Relaxed structures: F-43m AlAs(110) on I-42d AgAlTe2(101)

6 cells of AlAs(110) on 3 of AgAlTe2(101), with [1-14] along [1-3-1]; the film is strained by −2.1% and −3.1% in the plane and +1.6% along its normal. The learned potential PET-MAD placed the film on the substrate, for up to three pairs of terminations. DFT then relaxed up to 6 Å on each side of the interface, with the rest of the substrate held and the rest of the film rigid, and the same atoms of each slab alone.

The strained slab of F-43m AlAs(110) alone (54 Al and 54 As atoms), relaxed in r2SCAN+rVV10:
108
Lattice="9.5066 6.7986 0 -9.5066 6.7986 0 0 0 30.24" pbc="T T F"
As 1.722 3.245 6.723
As -1.447 5.512 6.723
As -4.616 7.778 6.723
As 4.891 7.778 6.723
As 1.722 10.044 6.723
As -1.446 12.311 6.723
Al 3.995 3.079 7.425
Al 0.826 5.345 7.425
Al -2.343 7.612 7.425
Al 7.164 7.612 7.425
Al 3.995 9.878 7.426
Al 0.826 12.144 7.426
Al 1.085 2.314 8.909
Al -2.084 4.58 8.909
Al -5.253 6.846 8.909
Al 4.253 6.846 8.909
Al 1.084 9.112 8.909
Al -2.084 11.379 8.909
As -1.33 2.277 9.042
As -4.499 4.543 9.042
As 5.008 4.543 9.041
As -7.668 6.809 9.042
As 1.839 6.809 9.041
As -1.33 9.075 9.041
As 1.82 3.379 11.019
As -1.349 5.645 11.019
As -4.518 7.911 11.019
As 4.989 7.911 11.019
As 1.82 10.177 11.019
As -1.349 12.444 11.019
Al 4.236 3.416 11.073
Al 1.067 5.682 11.073
Al -2.102 7.948 11.073
Al 7.404 7.948 11.073
Al 4.236 10.214 11.073
Al 1.067 12.48 11.073
As -1.332 2.271 13.084
Al 1.074 2.297 13.084
As -4.501 4.537 13.084
As 5.006 4.537 13.084
Al -2.095 4.563 13.084
As -7.67 6.804 13.084
Al -5.264 6.829 13.084
As 1.837 6.803 13.084
Al 4.243 6.829 13.084
As -1.332 9.07 13.084
Al 1.074 9.095 13.084
Al -2.095 11.361 13.084
As 1.837 3.404 15.12
Al 4.243 3.43 15.12
As -1.332 5.67 15.12
Al 1.074 5.696 15.12
As -4.501 7.937 15.12
As 5.006 7.937 15.12
Al -2.095 7.962 15.12
Al 7.412 7.962 15.12
As 1.837 10.203 15.12
Al 4.243 10.228 15.12
As -1.332 12.469 15.12
Al 1.074 12.495 15.12
As -1.332 2.271 17.157
Al 1.074 2.297 17.157
As -4.501 4.537 17.157
As 5.006 4.537 17.157
Al -2.095 4.563 17.157
As -7.67 6.804 17.157
Al -5.264 6.829 17.157
As 1.837 6.803 17.157
Al 4.243 6.829 17.157
As -1.332 9.07 17.157
Al 1.074 9.095 17.157
Al -2.095 11.361 17.157
As 1.818 3.377 19.216
Al 4.232 3.411 19.162
As -1.35 5.644 19.216
Al 1.063 5.677 19.162
As -4.519 7.91 19.216
Al -2.106 7.943 19.162
As 4.987 7.91 19.216
Al 7.4 7.943 19.162
As 1.819 10.176 19.216
Al 4.232 10.209 19.162
As -1.35 12.442 19.216
Al 1.063 12.476 19.162
As -1.333 2.273 21.187
As -4.502 4.54 21.187
As 5.004 4.54 21.187
As -7.671 6.806 21.187
As 1.835 6.806 21.187
As -1.333 9.072 21.187
Al 1.081 2.309 21.329
Al -2.088 4.575 21.329
Al -5.257 6.841 21.329
Al 4.25 6.841 21.329
Al 1.081 9.107 21.329
Al -2.088 11.373 21.329
Al 3.979 3.066 22.79
Al 0.81 5.333 22.79
Al -2.359 7.599 22.79
Al 7.148 7.599 22.79
Al 3.979 9.865 22.79
Al 0.81 12.131 22.79
As 1.715 3.245 23.506
As -1.454 5.512 23.506
As -4.623 7.778 23.506
As 4.884 7.778 23.506
As 1.715 10.044 23.506
As -1.454 12.31 23.506

The interface (24 Ag, 78 Al, 54 As and 48 Te atoms), relaxed in r2SCAN+rVV10:
204
Lattice="9.5066 6.7986 0 -9.5066 6.7986 0 0 0 53.76" pbc="T T F"
Te -7.851 7.977 7.13
Te -1.513 7.977 7.13
Te 4.825 7.977 7.13
Te -4.704 5.383 8.088
Te 1.634 5.383 8.088
Te -1.535 12.182 8.088
Al -3.585 3.091 8.382
Al 2.753 3.091 8.382
Al -0.416 9.89 8.382
Al 0.004 0.51 9.007
Al -3.165 7.308 9.007
Al 3.173 7.308 9.007
Te -1.454 2.64 9.736
Te -4.623 9.439 9.736
Te 1.715 9.439 9.736
Ag -6.191 4.862 10.385
Ag 0.147 4.862 10.385
Ag 6.484 4.862 10.385
Te -8.073 6.777 11.157
Te -1.735 6.777 11.157
Te 4.602 6.777 11.157
Ag -6.358 8.859 11.835
Ag -0.02 8.859 11.835
Ag 6.318 8.859 11.835
Te -4.753 4.203 12.678
Te 1.584 4.203 12.678
Te -1.584 11.002 12.678
Al -3.169 6.212 13.265
Al 3.169 6.212 13.265
Al 0 13.011 13.265
Te -1.456 1.482 13.966
Te -4.625 8.281 13.966
Te 1.713 8.281 13.966
Al 0 3.551 14.667
Al -3.169 10.35 14.667
Al 3.169 10.35 14.667
Te -1.584 5.56 15.254
Te 4.753 5.56 15.254
Te 1.584 12.359 15.254
Ag -6.338 7.689 16.069
Ag 0 7.689 16.069
Ag 6.338 7.689 16.069
Te 1.456 2.959 16.77
Te -1.713 9.758 16.77
Te 4.625 9.758 16.77
Ag -3.169 5.028 17.471
Ag 3.169 5.028 17.471
Ag 0 11.827 17.471
Te -4.753 7.157 18.285
Te 1.584 7.157 18.285
Te 7.922 7.157 18.285
Al 0 2.368 18.873
Al -3.169 9.166 18.873
Al 3.169 9.166 18.873
Te -1.456 4.436 19.573
Te 4.882 4.436 19.573
Te 1.713 11.235 19.573
Al -6.338 6.505 20.274
Al 0 6.505 20.274
Al 6.338 6.505 20.274
Te 1.584 1.716 20.862
Te -1.584 8.514 20.862
Te 4.753 8.514 20.862
Ag -3.169 3.845 21.676
Ag 3.169 3.845 21.676
Ag 0 10.643 21.676
Te -4.882 5.913 22.377
Te 1.456 5.913 22.377
Te 7.794 5.913 22.377
Ag 0 1.184 23.078
Ag -3.169 7.982 23.078
Ag 3.169 7.982 23.078
Te -1.606 3.318 23.858
Te -4.733 10.097 23.918
Te 1.611 10.135 23.852
Al 0.021 5.274 24.443
Al 6.366 5.346 24.499
Al -6.437 5.423 24.477
Te -1.433 7.372 25.146
Te 4.922 7.434 25.177
Te -7.971 7.337 25.441
Al 3.118 2.576 25.856
Al -3.237 2.799 25.851
Al 0.09 9.414 25.862
Te 1.802 4.778 26.256
Te -4.704 4.945 26.418
Te -1.491 11.467 26.453
Ag 3.787 6.355 27.545
Ag -2.692 6.993 27.536
Te 1.726 8.415 27.608
Ag -0.539 5.231 27.73
Te -1.644 2.587 27.865
Te -4.636 9.024 27.896
Ag 9.058 6.839 27.988
Ag 5.863 4.754 28.319
Ag 3.525 10.641 28.54
As -2.438 6.091 29.936
Al 4.71 6.462 29.896
As 0.894 4.156 29.967
As 7.244 6.449 30.025
As 0.927 11.113 29.963
As -5.708 8.064 30.084
Al -1.514 3.86 30.228
Al -4.822 5.693 30.152
Al 1.617 8.804 30.242
As 4.027 8.795 30.276
Al 1.493 1.946 30.452
Al -1.396 11.104 30.484
As 4.006 5.179 31.978
Al -1.68 7.254 32.011
Al -4.832 9.625 32.014
Al 1.585 5.101 32.092
As 0.734 7.39 32.051
As -2.408 9.575 32.066
As -2.375 2.819 32.25
Al 7.834 7.306 32.227
Al 1.508 11.89 32.183
As 0.752 0.595 32.284
As -5.598 5.097 32.352
Al 4.727 9.635 32.373
As -5.54 8.588 34.148
Al -1.594 3.974 34.228
As 0.814 4.051 34.183
Al 4.681 6.141 34.15
As 7.089 6.191 34.24
As -2.37 6.269 34.164
Al 1.479 8.454 34.159
Al -1.671 10.692 34.177
As 0.739 10.761 34.206
Al 1.555 1.758 34.26
Al -4.773 6.299 34.262
As 3.896 8.428 34.28
As 0.768 0.581 36.242
As -2.401 2.847 36.242
As -5.57 5.113 36.242
Al 1.531 5.088 36.242
As 3.937 5.113 36.242
Al -1.638 7.354 36.242
As 0.768 7.379 36.242
Al 7.869 7.354 36.242
Al -4.806 9.62 36.242
As -2.401 9.646 36.242
Al 4.7 9.62 36.242
Al 1.531 11.886 36.242
Al 1.531 1.688 38.279
Al -1.638 3.955 38.279
As 0.768 3.98 38.279
Al -4.806 6.221 38.279
As -2.401 6.246 38.279
Al 4.7 6.221 38.279
As 7.106 6.246 38.279
As -5.57 8.512 38.279
Al 1.531 8.487 38.279
As 3.937 8.512 38.279
Al -1.638 10.753 38.279
As 0.768 10.779 38.279
As 0.768 0.581 40.315
As -2.401 2.847 40.315
As -5.57 5.113 40.315
Al 1.531 5.088 40.315
As 3.937 5.113 40.315
Al -1.638 7.354 40.315
As 0.768 7.379 40.315
Al 7.869 7.354 40.315
Al -4.806 9.62 40.315
As -2.401 9.646 40.315
Al 4.7 9.62 40.315
Al 1.531 11.886 40.315
Al 1.542 1.707 42.321
Al -1.626 3.974 42.321
Al -4.795 6.24 42.321
Al 4.711 6.24 42.321
Al 1.542 8.506 42.321
Al -1.626 10.772 42.321
As 0.787 4.007 42.374
As -2.382 6.273 42.374
As 7.124 6.273 42.374
As -5.551 8.539 42.374
As 3.955 8.539 42.374
As 0.787 10.806 42.374
As 0.77 0.578 44.345
As -2.399 2.845 44.345
As -5.568 5.111 44.345
As 3.939 5.111 44.345
As 0.77 7.377 44.345
As -2.399 9.643 44.345
Al 1.524 5.076 44.487
Al -1.645 7.342 44.487
Al 7.862 7.342 44.487
Al -4.813 9.608 44.487
Al 4.693 9.608 44.487
Al 1.524 11.874 44.487
Al 1.795 2.052 45.948
Al -1.374 4.318 45.948
Al -4.543 6.584 45.948
Al 4.964 6.584 45.948
Al 1.795 8.85 45.948
Al -1.374 11.117 45.948
As 0.89 4.139 46.664
As -2.279 6.405 46.664
As 7.228 6.405 46.664
As -5.448 8.671 46.664
As 4.059 8.671 46.664
As 0.89 10.938 46.664
